Relaxed point defects in SrPd3 (Pm-3m)

Each is one defect in a periodic cell, named by the atoms that it adds and removes. Nearby atoms may have rearranged, and its site needn't be the most stable one. Unless it was free, the lattice is the bulk crystal's, which may come from another functional.

One interstitial B atom (BPd12Sr4), relaxed in r2SCAN with the lattice free:
17
Lattice="-4.2296 -4.2296 -4.2296 -4.2296 -4.2296 4.2296 -4.2296 4.2296 4.2296" pbc="T T T"
Pd -4.283 -2.125 -2.116
Pd -6.35 -2.125 -0.001
Sr -4.235 -0.01 -0.001
Pd -6.35 -4.193 2.114
Pd -8.465 -2.125 2.114
Pd -4.235 -2.125 2.114
Pd -6.35 -0.057 2.114
Pd -2.121 -0.01 2.114
B -6.35 2.105 2.114
Pd -4.188 2.105 2.114
Pd -10.58 -2.125 4.181
Pd -6.35 -2.125 4.229
Sr -8.465 -0.01 4.229
Sr -4.235 -0.01 4.229
Sr -4.235 4.22 4.229
Pd -6.35 2.105 4.276
Pd -6.35 -0.01 6.343
